Relaxed structures from a DFT study of an O vacancy in amorphous In-Ga-Zn oxide (In:Ga:Zn = 2:3:1)

They can include metastable forms and reference structures, such as a clean host or a free molecule. Learned potentials proposed many of the starting structures, and made any amorphous part.

A periodic cell (Ga36In24O101Zn12, charge +2), relaxed in r2SCAN:
173
Lattice="13.0269 0 0 0 13.0269 0 0 0 13.0269" pbc="T T T"
O 0.81 0.612 0.027
O 9.498 1.775 0.058
O 6.474 6.269 0.145
Ga 3.843 9.753 0.148
Ga 9.494 8.805 0.234
O 11.186 9.66 0.354
O 5.5 10.761 0.488
Ga 9.96 0.091 0.564
O 3.305 7.981 0.611
O 3.269 0.185 0.699
Ga 1.934 11.91 0.803
O 8.459 12.12 0.885
Ga 4.909 12.486 0.959
In 4.298 4.011 1.057
O 6.026 2.758 1.188
Zn 6.725 9.349 1.208
In 10.048 3.4 1.305
O 2.443 3.166 1.42
O 12.118 2.925 1.465
Ga 12.755 4.729 1.591
O 0.968 6.2 1.649
O 3.271 10.813 1.763
In 12.79 0.945 1.884
O 0.429 11.844 1.901
Ga 6.635 6.329 1.97
O 9.351 8.209 1.971
In 12.226 10.193 2.127
O 10.801 0.38 2.214
Zn 4.043 7.304 2.239
O 6.036 0.083 2.348
O 10.883 5.153 2.252
O 5.931 8.022 2.44
Ga 7.572 12 2.497
Ga 6.694 1.848 2.646
O 4.958 5.42 2.563
O 8.184 5.628 2.588
O 8.536 2.548 2.69
Ga 9.828 6.608 2.888
O 0.707 9.107 2.956
O 7.436 10.19 2.963
Ga 1.835 3.06 3.147
O 1.139 1.365 3.373
O 0.565 4.381 3.386
O 10.64 10.431 3.425
In 0.957 7.117 3.503
In 2.583 10.101 3.531
Ga 9.104 9.39 3.637
O 3.073 7.972 3.732
O 8.127 12.98 3.893
In 9.824 1.14 3.999
O 12.011 6.687 3.996
O 6.081 2.897 4.113
In 8.067 4.104 4.116
Zn 5.858 9.355 4.054
O 3.338 3.427 4.258
Ga 4.906 4.584 4.307
In 11.805 4.601 4.431
O 9.537 7.716 4.396
O 4.582 10.723 4.52
O 11.156 2.579 4.647
O 1.593 11.15 4.941
O 9.749 4.983 4.993
O 6.565 5.291 5
In 1.184 0.153 5.119
Zn 11.166 11.196 5.121
O 3.328 0.491 5.194
Zn 11.455 8.028 5.185
O 8.645 10.135 5.398
O 8.472 2.44 5.504
Ga 4.579 12.248 5.535
O 4.174 5.804 5.629
O 1.459 7.085 5.607
Ga 3.341 7.569 5.563
Ga 3.172 2.25 5.691
O 5.259 8.236 5.688
O 12.383 12.612 5.763
O 9.93 12.762 5.757
O 6.146 0.129 5.911
In 7.963 12.095 5.909
Zn 9.234 6.492 6.08
O 11.972 9.639 6.055
O 1.396 2.04 6.165
In 6.561 2.148 6.206
Ga 6.158 6.643 6.208
In 10.167 3.231 6.453
O 2.964 9.139 6.57
In 1.009 10.08 6.624
O 12.144 4.397 6.656
O 7.74 7.467 6.736
O 4.554 2.703 6.854
O 10.859 7.208 6.889
Ga 8.024 9.252 6.924
Ga 4.719 9.67 7.049
Ga 11.202 0.129 7.06
O 1.951 4.502 7.131
O 6.525 10.353 7.086
Ga 0.541 3.311 7.169
Ga 1.4 6.249 7.216
O 4.266 11.588 7.328
In 4.018 4.848 7.6
O 11.015 1.808 7.705
O 1.214 11.96 7.719
O 9.421 4.734 7.769
O 5.892 5.804 7.854
O 3.033 6.715 8.032
O 8.072 12.594 8.044
In 11.27 8.887 8.107
O 7.125 2.771 8.165
In 11.239 5.741 8.336
O 9.256 9.593 8.262
O 0.159 6.739 8.451
O 0.097 9.704 8.527
Zn 6.145 11.855 8.455
O 11.217 11.996 8.533
Ga 2.888 12.143 8.466
O 2.915 0.991 8.738
Ga 4.532 1.939 8.694
O 4.877 8.895 8.785
O 0.315 2.856 8.934
Ga 8.232 4.025 8.972
Ga 12.961 11.568 9.099
O 5.631 0.611 9.16
O 4.172 3.619 9.287
Ga 3.652 7.71 9.439
In 9.265 11.444 9.384
Zn 11.249 2.43 9.499
Ga 6.396 6.393 9.525
In 7.632 1.153 9.553
Ga 1.456 1.611 9.663
O 10.746 7.416 9.667
O 9.296 2.705 9.873
O 2.973 11.088 9.887
O 0.404 0.162 10.1
O 11.532 4.761 10.146
Ga 0.792 7.126 10.105
O 7.202 7.969 10.058
O 7.631 5.232 10.219
O 6.735 10.919 10.157
Zn 9.114 8.33 10.261
Ga 5.938 9.314 10.316
O 4.676 6.382 10.351
O 2.184 8.339 10.365
O 1.603 5.536 10.825
O 10.034 10.076 10.807
Ga 1.776 10.151 10.823
O 13.017 10.752 10.884
O 8.614 12.82 10.852
In 3.406 4.362 11.014
O 1.867 2.661 11.177
In 0.109 3.867 11.177
O 11.855 2.167 11.305
O 7.161 2.461 11.281
In 11.229 6.322 11.597
Ga 12.572 0.542 11.713
Ga 8.936 2.815 11.693
O 13.004 7.555 11.691
O 4.795 8.891 11.69
Ga 11.447 10.609 11.821
Zn 8.058 5.812 12.148
In 7.322 11.641 12.096
O 9.482 7.287 12.166
O 4.286 2.829 12.253
Zn 4.841 7.012 12.327
O 11.259 12.414 12.407
Ga 5.91 1.973 12.481
O 5.909 0.162 12.554
O 9.325 4.395 12.572
O 2.239 10.524 12.55
O 12.536 5.066 12.779
O 3.534 5.497 12.792
In 1.651 6.694 12.83
O 7.924 9.623 12.787
Zn 2.496 1.802 12.932

A periodic cell (Ga36In24O101Zn12, charge +2), relaxed in HSE06:
173
Lattice="13.0269 0 0 0 13.0269 0 0 0 13.0269" pbc="T T T"
O 0.791 0.655 0.043
O 9.506 1.773 0.064
O 6.484 6.285 0.148
Ga 9.493 8.813 0.229
Ga 3.831 9.725 0.154
O 11.186 9.664 0.345
O 5.462 10.749 0.517
Ga 9.968 0.097 0.579
O 3.307 7.941 0.596
O 3.263 0.133 0.704
Ga 1.944 11.854 0.836
O 8.463 12.132 0.876
Ga 4.925 12.488 0.939
In 4.298 3.995 1.051
O 6.016 2.753 1.169
Zn 6.723 9.367 1.209
In 10.035 3.405 1.308
O 2.471 3.14 1.439
O 12.089 2.934 1.465
Ga 12.73 4.734 1.605
O 0.974 6.188 1.668
O 3.219 10.737 1.786
In 12.783 0.957 1.882
O 0.399 11.835 1.858
Ga 6.618 6.33 1.969
O 9.341 8.216 1.96
In 12.23 10.178 2.117
O 10.803 0.396 2.224
Zn 4.04 7.311 2.246
O 6.051 0.099 2.326
O 10.864 5.17 2.256
O 5.926 8.025 2.442
Ga 7.579 12.013 2.488
Ga 6.689 1.868 2.638
O 4.955 5.407 2.555
O 8.159 5.641 2.608
O 8.524 2.567 2.692
Ga 9.794 6.612 2.867
O 0.684 9.103 2.987
O 7.444 10.203 2.956
Ga 1.833 3.051 3.152
O 1.129 1.357 3.368
O 0.54 4.343 3.375
O 10.655 10.425 3.417
In 0.963 7.119 3.51
Ga 9.112 9.403 3.632
In 2.572 10.084 3.572
O 3.065 7.968 3.74
O 8.138 12.982 3.886
In 9.815 1.154 3.998
O 12.054 6.657 4.029
O 6.078 2.898 4.112
In 8.063 4.111 4.126
Zn 5.855 9.364 4.055
O 3.335 3.424 4.262
Ga 4.905 4.582 4.304
In 11.802 4.6 4.444
O 9.569 7.726 4.374
O 4.579 10.727 4.533
O 11.128 2.592 4.649
O 1.584 11.162 4.948
O 9.742 4.983 5.002
O 6.559 5.288 4.999
In 1.193 0.164 5.116
Zn 11.201 11.201 5.106
O 3.333 0.491 5.205
Zn 11.476 8.02 5.18
O 8.614 10.138 5.385
O 8.461 2.455 5.504
Ga 4.586 12.25 5.549
O 4.178 5.791 5.633
O 1.483 7.051 5.606
Ga 3.343 7.56 5.572
Ga 3.184 2.25 5.692
O 5.248 8.228 5.696
O 9.941 12.753 5.737
O 12.395 12.635 5.76
O 6.16 0.127 5.903
In 7.977 12.102 5.896
O 11.992 9.639 6.044
Zn 9.253 6.517 6.063
O 1.409 2.048 6.155
In 6.566 2.141 6.211
Ga 6.16 6.642 6.204
In 10.157 3.243 6.452
O 2.954 9.146 6.557
In 1.01 10.102 6.634
O 12.152 4.387 6.653
O 7.743 7.478 6.702
O 4.563 2.698 6.859
O 10.874 7.209 6.894
Ga 8.013 9.261 6.921
Ga 11.2 0.137 7.041
Ga 4.707 9.67 7.051
O 6.511 10.345 7.09
Ga 0.551 3.312 7.166
O 1.964 4.494 7.168
Ga 1.414 6.239 7.22
O 4.26 11.592 7.335
In 4.03 4.854 7.606
O 10.964 1.8 7.693
O 1.217 11.961 7.736
O 9.457 4.726 7.795
O 5.894 5.817 7.851
O 3.047 6.717 8.021
O 8.075 12.583 8.029
In 11.27 8.892 8.088
O 7.167 2.771 8.153
O 9.267 9.609 8.239
In 11.253 5.753 8.343
O 0.18 6.722 8.461
O 0.075 9.721 8.509
Zn 6.154 11.849 8.462
O 11.223 12.02 8.525
Ga 2.887 12.15 8.479
Ga 4.517 1.941 8.694
O 2.907 0.997 8.76
O 4.864 8.912 8.791
O 0.29 2.828 8.913
Ga 8.254 4.024 8.983
O 5.641 0.63 9.132
Ga 12.957 11.573 9.104
O 4.174 3.625 9.29
Ga 3.66 7.709 9.431
In 9.289 11.459 9.357
In 7.634 1.158 9.534
Zn 11.244 2.393 9.486
Ga 6.401 6.398 9.523
Ga 1.435 1.611 9.67
O 10.763 7.446 9.657
O 9.299 2.708 9.895
O 2.951 11.113 9.906
O 7.205 7.979 10.04
O 0.395 0.161 10.117
Ga 0.82 7.108 10.11
O 11.563 4.821 10.167
O 7.633 5.235 10.212
Zn 9.123 8.349 10.248
O 6.709 10.921 10.176
O 4.686 6.394 10.342
O 2.184 8.348 10.326
Ga 5.931 9.311 10.323
O 1.611 5.526 10.846
Ga 1.773 10.147 10.826
O 10.029 10.106 10.799
O 8.608 12.819 10.813
O 13.011 10.742 10.876
In 3.383 4.321 11.017
O 1.84 2.672 11.173
In 0.084 3.871 11.198
O 11.856 2.171 11.291
O 7.156 2.438 11.275
In 11.268 6.376 11.591
Ga 12.571 0.556 11.727
Ga 8.919 2.802 11.707
O 0.021 7.551 11.7
O 4.803 8.885 11.703
Ga 11.442 10.625 11.818
Zn 8.068 5.816 12.146
In 7.349 11.648 12.076
O 9.507 7.294 12.161
O 4.267 2.791 12.252
Zn 4.84 6.994 12.317
O 11.259 12.425 12.411
O 5.921 0.147 12.541
Ga 5.901 1.959 12.467
O 9.278 4.37 12.602
O 2.236 10.5 12.553
O 12.538 5.084 12.791
O 3.541 5.458 12.779
In 1.655 6.652 12.847
O 7.93 9.644 12.788
Zn 2.49 1.778 12.951

A periodic cell (Ga36In24O101Zn12), relaxed in r2SCAN:
173
Lattice="13.0269 0 0 0 13.0269 0 0 0 13.0269" pbc="T T T"
O 9.495 1.728 0.049
O 0.802 0.51 0.102
O 6.594 6.461 0.1
Ga 9.432 8.758 0.192
O 11.134 9.599 0.338
O 3.259 7.868 0.452
Ga 9.983 0.085 0.621
O 3.256 0.006 0.872
O 8.514 12.063 0.912
Ga 1.802 11.88 1.039
Ga 4.911 12.329 1.029
In 4.387 3.8 1.101
O 5.042 10.472 1.07
O 6.029 2.395 1.17
Zn 6.652 9.222 1.241
In 9.966 3.374 1.317
O 12.048 2.904 1.43
O 2.482 3.039 1.397
O 0.697 6.268 1.38
Ga 12.629 4.744 1.451
In 12.707 0.958 1.938
Ga 6.586 6.238 1.918
O 9.33 8.158 1.92
O 0.138 11.788 1.92
In 12.181 9.957 2.145
O 10.839 5.134 2.24
O 10.733 0.407 2.284
Zn 3.84 7.414 2.252
O 5.829 7.884 2.418
O 6.057 12.889 2.375
O 5.365 4.965 2.503
Ga 7.622 11.854 2.531
O 8.153 5.59 2.582
Ga 6.728 1.637 2.708
O 8.541 2.512 2.701
Ga 9.739 6.551 2.826
O 0.674 8.878 2.982
O 7.444 10.068 2.952
Ga 1.829 3.087 3.1
O 0.513 4.37 3.241
O 3.028 5.988 3.209
In 2.346 10.3 3.177
O 1.119 1.37 3.361
In 1.08 6.776 3.414
O 10.637 10.348 3.46
Ga 9.079 9.329 3.674
O 3.51 8.632 3.799
O 8.1 12.918 3.907
Zn 5.52 9.25 3.972
In 9.746 1.169 4.055
O 6.158 2.602 4.145
In 7.838 4.072 4.081
O 12.15 6.546 4.059
Ga 4.392 5.04 4.156
O 3.296 3.436 4.254
In 11.741 4.516 4.348
O 9.62 7.658 4.342
O 11.214 2.498 4.682
O 9.652 4.883 4.924
O 1.632 11.163 4.929
O 6.32 5.214 4.998
In 1.203 0.163 5.097
Zn 11.595 7.973 5.095
O 4.957 10.749 5.051
Zn 11.22 11.216 5.087
O 3.354 0.528 5.203
O 8.678 10.075 5.432
O 8.504 2.391 5.527
Ga 3.361 7.793 5.495
O 1.485 7.323 5.6
Ga 3.188 2.296 5.691
Ga 4.629 12.382 5.698
O 4.071 5.996 5.772
O 5.338 8.249 5.781
O 9.951 12.694 5.755
In 7.943 12.039 5.939
O 12.454 12.569 5.887
Zn 9.238 6.429 5.992
O 12.047 9.62 6.024
O 6.207 0.187 6.122
O 1.409 2.047 6.168
In 6.549 2.224 6.203
Ga 6.108 6.592 6.216
In 10.161 3.215 6.453
In 1.087 9.992 6.548
O 12.117 4.35 6.626
O 7.754 7.387 6.701
O 3.018 9.185 6.733
O 10.861 7.183 6.783
O 4.521 2.727 6.907
Ga 7.976 9.176 6.91
Ga 4.82 9.811 6.907
O 1.939 4.584 7.038
Ga 11.183 0.103 7.09
Ga 0.573 3.355 7.15
Ga 1.482 6.371 7.178
O 6.64 10.401 7.226
O 4.31 11.683 7.492
In 3.988 4.883 7.681
O 10.911 1.753 7.773
O 9.444 4.753 7.753
O 5.908 5.753 7.878
In 11.145 8.919 7.896
O 1.28 11.655 7.911
O 8.138 12.64 8.056
O 7.14 2.818 8.157
In 11.325 5.741 8.233
O 3.01 6.711 8.17
O 9.21 9.558 8.27
O 0.21 6.721 8.431
O 11.231 11.833 8.485
Zn 6.164 11.923 8.5
O 13.018 9.462 8.642
Ga 2.929 12.107 8.622
O 2.87 0.971 8.707
Ga 4.493 1.93 8.706
O 4.847 9.046 8.78
O 0.335 2.842 8.899
Ga 8.239 4.079 8.952
O 5.633 0.656 9.24
Ga 12.934 11.473 9.166
O 4.133 3.601 9.341
Ga 3.637 7.831 9.439
In 9.248 11.43 9.363
In 7.667 1.188 9.497
Zn 11.187 2.529 9.519
Ga 6.383 6.423 9.52
Ga 1.405 1.551 9.648
O 10.82 7.464 9.565
Ga 0.428 7.977 9.776
O 9.232 2.751 9.92
O 11.483 4.688 10.015
O 7.25 7.999 9.95
O 0.333 0.106 10.095
O 6.867 10.929 10.149
O 7.609 5.246 10.218
Zn 9.156 8.334 10.185
Ga 6.001 9.344 10.222
O 4.7 6.528 10.338
O 2.16 8.57 10.33
O 3.037 11.436 10.268
O 8.706 12.87 10.822
O 9.98 10.114 10.864
O 0.005 10.686 10.938
O 1.651 5.323 11.01
Ga 1.864 10.331 11.012
In 0.108 3.867 11.115
In 3.359 4.134 11.14
O 1.797 2.485 11.211
O 11.87 2.153 11.289
O 7.088 2.286 11.313
In 11.264 6.343 11.434
O 12.99 7.582 11.505
Ga 12.581 0.553 11.744
Ga 8.82 2.763 11.734
O 4.918 8.938 11.663
Ga 11.42 10.619 11.868
O 9.498 7.302 12.047
Zn 8.081 5.833 12.105
In 7.546 11.616 12.051
O 4.243 2.517 12.276
Zn 4.884 6.904 12.294
O 11.264 12.413 12.432
Ga 5.866 1.668 12.477
O 9.135 4.322 12.64
In 1.628 6.641 12.632
O 5.884 12.847 12.555
O 12.227 4.958 12.659
O 3.777 5.317 12.807
O 7.836 9.618 12.827
O 2.228 10.465 12.807
Zn 2.499 1.636 12.975
Ga 3.848 9.571 13.017

A periodic cell (Ga36In24O101Zn12), relaxed in HSE06:
173
Lattice="13.0269 0 0 0 13.0269 0 0 0 13.0269" pbc="T T T"
O 0.702 0.746 0.076
O 9.519 1.752 0.057
O 6.681 6.626 0.151
Ga 9.451 8.769 0.186
O 11.141 9.634 0.319
O 3.274 7.724 0.402
Ga 10 0.113 0.634
O 8.53 12.092 0.883
O 3.204 12.874 0.85
Ga 4.886 12.221 1.011
O 4.994 10.36 1.064
O 6.108 2.252 1.217
In 4.505 3.649 1.156
Zn 6.656 9.179 1.231
Ga 1.926 11.602 1.23
In 9.954 3.411 1.318
O 2.576 2.988 1.445
O 0.681 6.301 1.415
O 12.012 2.961 1.454
Ga 12.601 4.781 1.459
O 0.145 11.772 1.742
In 12.736 0.992 1.89
Ga 6.576 6.242 1.939
O 9.369 8.179 1.909
In 12.191 9.984 2.122
O 10.828 5.182 2.237
Zn 3.837 7.342 2.243
O 10.78 0.418 2.285
O 5.993 12.773 2.377
O 5.372 4.955 2.514
O 5.805 7.878 2.463
Ga 7.614 11.846 2.475
O 8.142 5.628 2.62
O 8.59 2.574 2.718
Ga 6.787 1.504 2.801
Ga 9.73 6.579 2.82
O 7.491 10.077 2.916
Ga 1.844 3.091 3.105
O 0.595 8.86 3.057
O 0.515 4.363 3.233
O 3.019 5.951 3.233
In 2.31 10.201 3.325
O 1.093 1.381 3.367
O 10.661 10.382 3.442
In 1.084 6.743 3.45
Ga 9.108 9.362 3.651
O 8.043 0.047 3.764
O 3.464 8.552 3.82
In 9.773 1.224 4.021
Zn 5.461 9.209 3.989
O 6.177 2.575 4.148
In 7.83 4.074 4.077
O 12.175 6.514 4.104
Ga 4.394 5.019 4.172
O 3.299 3.423 4.28
In 11.74 4.515 4.347
O 9.659 7.702 4.325
O 11.213 2.527 4.711
O 9.643 4.894 4.933
O 6.315 5.203 4.999
O 4.856 10.723 5.035
O 1.569 11.185 4.973
In 1.186 0.197 5.103
Zn 11.632 7.983 5.085
Zn 11.248 11.235 5.074
O 3.337 0.521 5.228
O 8.649 10.132 5.398
O 8.497 2.404 5.529
Ga 3.342 7.748 5.537
O 1.492 7.255 5.615
Ga 3.194 2.291 5.715
Ga 4.614 12.366 5.696
O 9.929 12.729 5.682
O 4.077 5.963 5.798
O 5.291 8.234 5.805
In 7.948 12.083 5.911
O 12.43 12.62 5.88
O 6.207 0.177 6.044
Zn 9.248 6.474 5.957
O 12.051 9.639 6.026
O 1.411 2.061 6.171
In 6.551 2.221 6.207
Ga 6.101 6.583 6.209
In 10.136 3.254 6.448
O 12.123 4.367 6.631
O 7.741 7.427 6.63
In 1.062 10.034 6.609
O 2.967 9.186 6.722
O 10.866 7.2 6.774
O 4.529 2.716 6.925
Ga 7.955 9.212 6.874
Ga 4.776 9.808 6.909
Ga 11.141 0.147 7.056
O 1.956 4.57 7.107
Ga 0.57 3.364 7.151
Ga 1.49 6.349 7.208
O 6.602 10.409 7.184
O 4.288 11.688 7.493
In 4 4.894 7.735
O 10.854 1.779 7.758
O 9.462 4.76 7.784
O 5.927 5.752 7.871
In 11.124 8.932 7.873
O 1.271 11.679 7.951
O 8.133 12.648 8.021
O 7.163 2.821 8.15
In 11.333 5.764 8.214
O 3.022 6.726 8.175
O 9.206 9.597 8.218
O 0.217 6.741 8.441
Zn 6.171 11.912 8.489
O 11.216 11.883 8.456
O 12.977 9.498 8.623
Ga 2.929 12.127 8.646
O 2.861 0.983 8.725
Ga 4.484 1.934 8.717
O 4.82 9.073 8.77
O 0.307 2.838 8.882
Ga 8.241 4.088 8.965
O 5.645 0.661 9.194
Ga 12.904 11.535 9.178
In 9.255 11.451 9.323
O 4.145 3.597 9.375
In 7.662 1.198 9.489
Zn 11.175 2.582 9.491
Ga 6.399 6.435 9.503
O 10.813 7.493 9.537
Ga 3.635 7.846 9.456
Ga 1.387 1.572 9.647
Ga 0.415 8.035 9.743
O 9.211 2.767 9.943
O 7.263 8.018 9.897
O 11.535 4.745 10.005
O 0.289 0.152 10.104
O 6.869 10.919 10.133
O 7.607 5.26 10.225
Zn 9.162 8.369 10.178
Ga 6 9.34 10.193
O 4.726 6.556 10.306
O 2.14 8.609 10.296
O 3.012 11.472 10.299
O 9.989 10.154 10.833
O 8.691 12.864 10.774
O 13.022 10.706 10.92
Ga 1.848 10.357 11.03
In 0.132 3.901 11.132
O 1.8 2.518 11.18
In 3.405 4.021 11.226
O 1.741 5.299 11.178
O 7.083 2.221 11.344
O 11.841 2.243 11.257
In 11.26 6.366 11.394
O 12.965 7.622 11.465
O 4.918 8.9 11.615
Ga 12.531 0.649 11.739
Ga 8.795 2.759 11.753
Ga 11.413 10.673 11.861
O 9.521 7.325 12.028
In 7.587 11.596 12.02
Zn 8.085 5.863 12.12
O 4.234 2.321 12.32
Zn 4.943 6.814 12.267
O 11.239 12.462 12.4
Ga 5.888 1.555 12.511
In 1.491 6.721 12.638
O 5.895 12.738 12.564
O 9.088 4.323 12.656
O 12.262 5.041 12.65
O 4.176 5.1 12.77
O 7.862 9.636 12.835
O 2.222 10.316 12.821
Zn 2.491 1.554 13.023
Ga 3.85 9.446 12.98

A periodic cell (Ga36In24O101Zn12), relaxed in r2SCAN:
173
Lattice="13.0269 0 0 0 13.0269 0 0 0 13.0269" pbc="T T T"
O 9.463 1.743 0.032
O 0.783 0.519 0.084
O 6.517 6.366 0.115
Ga 9.416 8.759 0.203
O 3.214 7.903 0.432
O 11.114 9.609 0.352
Ga 9.931 0.091 0.594
O 3.233 0.032 0.867
O 8.466 12.072 0.921
Ga 1.77 11.913 1.002
Ga 4.891 12.367 1.05
In 4.376 3.845 1.095
O 5.031 10.508 1.075
O 6.012 2.456 1.184
In 9.929 3.388 1.3
O 0.577 6.338 1.329
Zn 6.632 9.238 1.252
O 12.009 2.902 1.405
O 2.476 3.048 1.375
Ga 12.576 4.763 1.402
In 12.644 0.943 1.897
Ga 6.554 6.225 1.945
O 9.297 8.157 1.931
O 0.124 11.792 1.903
O 10.809 5.15 2.185
Zn 3.816 7.479 2.224
In 12.144 9.982 2.159
O 10.689 0.373 2.261
O 5.812 7.883 2.409
O 6.035 12.943 2.402
O 8.138 5.544 2.522
Ga 7.588 11.875 2.549
O 5.315 4.979 2.626
Ga 6.701 1.694 2.724
O 8.531 2.482 2.693
Ga 9.705 6.539 2.834
Ga 1.731 3.038 3.033
O 2.873 6.023 3.027
O 0.678 8.937 2.953
O 7.392 10.082 2.978
O 0.479 4.379 3.169
In 2.361 10.331 3.166
O 1.057 1.335 3.324
In 0.982 6.862 3.352
O 10.598 10.317 3.481
Ga 9.025 9.317 3.693
O 3.522 8.636 3.795
O 8.099 12.902 3.933
Ga 4.048 5.039 4.016
O 12.087 6.574 4.03
Zn 5.517 9.274 3.98
In 9.755 1.144 4.055
In 7.916 4.059 4.077
O 6.164 2.702 4.164
O 3.161 3.402 4.218
In 11.766 4.5 4.317
O 9.485 7.623 4.361
O 11.258 2.442 4.665
O 9.767 4.841 4.871
O 1.617 11.169 4.913
In 1.158 0.157 5.073
Zn 11.423 7.921 5.115
O 4.925 10.763 5.055
Zn 11.151 11.173 5.129
O 3.325 0.53 5.168
O 7.127 5.415 5.373
O 8.53 2.346 5.53
O 1.574 7.208 5.514
Ga 3.385 7.802 5.499
O 8.671 10.099 5.457
O 4.276 5.9 5.621
Ga 3.146 2.282 5.685
Ga 4.614 12.406 5.695
O 5.304 8.254 5.811
O 9.949 12.691 5.781
O 12.453 12.499 5.917
Zn 8.99 6.311 5.997
O 12.012 9.569 6.017
In 7.925 12.074 5.964
O 6.183 0.23 6.108
O 1.371 2.024 6.163
In 6.566 2.264 6.204
Ga 6.169 6.645 6.282
In 10.191 3.213 6.412
In 1.038 10.034 6.542
O 12.143 4.369 6.604
O 2.971 9.205 6.71
O 10.697 7.167 6.778
O 4.495 2.729 6.876
Ga 4.788 9.842 6.912
O 1.96 4.567 6.984
O 7.726 7.49 6.966
Ga 7.975 9.251 6.973
Ga 11.195 0.116 7.093
Ga 0.569 3.353 7.143
Ga 1.464 6.347 7.135
O 6.612 10.466 7.223
O 4.282 11.704 7.483
In 3.999 4.859 7.624
O 9.421 4.72 7.719
O 10.973 1.785 7.75
O 5.845 5.783 7.91
In 11.097 8.891 7.885
O 1.264 11.655 7.93
O 3.046 6.732 8.03
O 8.123 12.674 8.081
O 7.073 2.835 8.17
In 11.276 5.75 8.188
O 9.216 9.64 8.318
O 0.185 6.747 8.362
Zn 6.142 11.939 8.52
O 11.221 11.895 8.524
O 12.96 9.479 8.636
Ga 2.913 12.116 8.627
O 2.86 0.978 8.692
Ga 4.483 1.941 8.691
O 4.823 9.058 8.773
O 0.371 2.878 8.903
Ga 8.203 4.094 8.926
Ga 12.914 11.481 9.178
O 5.6 0.662 9.256
O 4.104 3.609 9.317
Ga 3.606 7.815 9.377
In 9.262 11.486 9.399
In 7.627 1.204 9.512
Zn 11.155 2.559 9.503
Ga 6.363 6.453 9.529
Ga 1.409 1.56 9.65
O 10.785 7.464 9.559
Ga 0.389 7.985 9.741
O 9.201 2.755 9.893
O 11.467 4.694 9.965
O 7.214 8.015 10.028
O 0.344 0.114 10.1
O 7.594 5.264 10.203
Zn 9.129 8.365 10.193
Ga 5.957 9.359 10.234
O 6.815 10.949 10.168
O 4.654 6.546 10.334
O 2.134 8.567 10.27
O 3.039 11.425 10.265
O 9.951 10.136 10.9
O 13.02 10.691 10.944
O 8.664 12.892 10.857
O 1.651 5.353 10.965
Ga 1.852 10.321 10.992
In 0.113 3.884 11.05
In 3.36 4.166 11.123
O 1.801 2.503 11.207
O 11.859 2.17 11.259
O 7.068 2.325 11.315
In 11.226 6.333 11.411
O 12.959 7.58 11.465
Ga 12.558 0.571 11.725
Ga 8.81 2.785 11.711
O 4.904 8.959 11.692
Ga 11.409 10.626 11.881
Zn 8.045 5.844 12.11
O 9.472 7.307 12.051
In 7.501 11.614 12.063
O 4.243 2.562 12.275
Zn 4.845 6.934 12.292
O 11.241 12.43 12.424
Ga 5.859 1.707 12.49
O 9.143 4.344 12.604
O 12.226 4.945 12.601
In 1.588 6.65 12.612
O 5.868 12.888 12.581
O 3.727 5.345 12.816
O 7.815 9.619 12.844
O 2.206 10.489 12.79
Zn 2.489 1.658 12.954
Ga 3.826 9.609 13.026
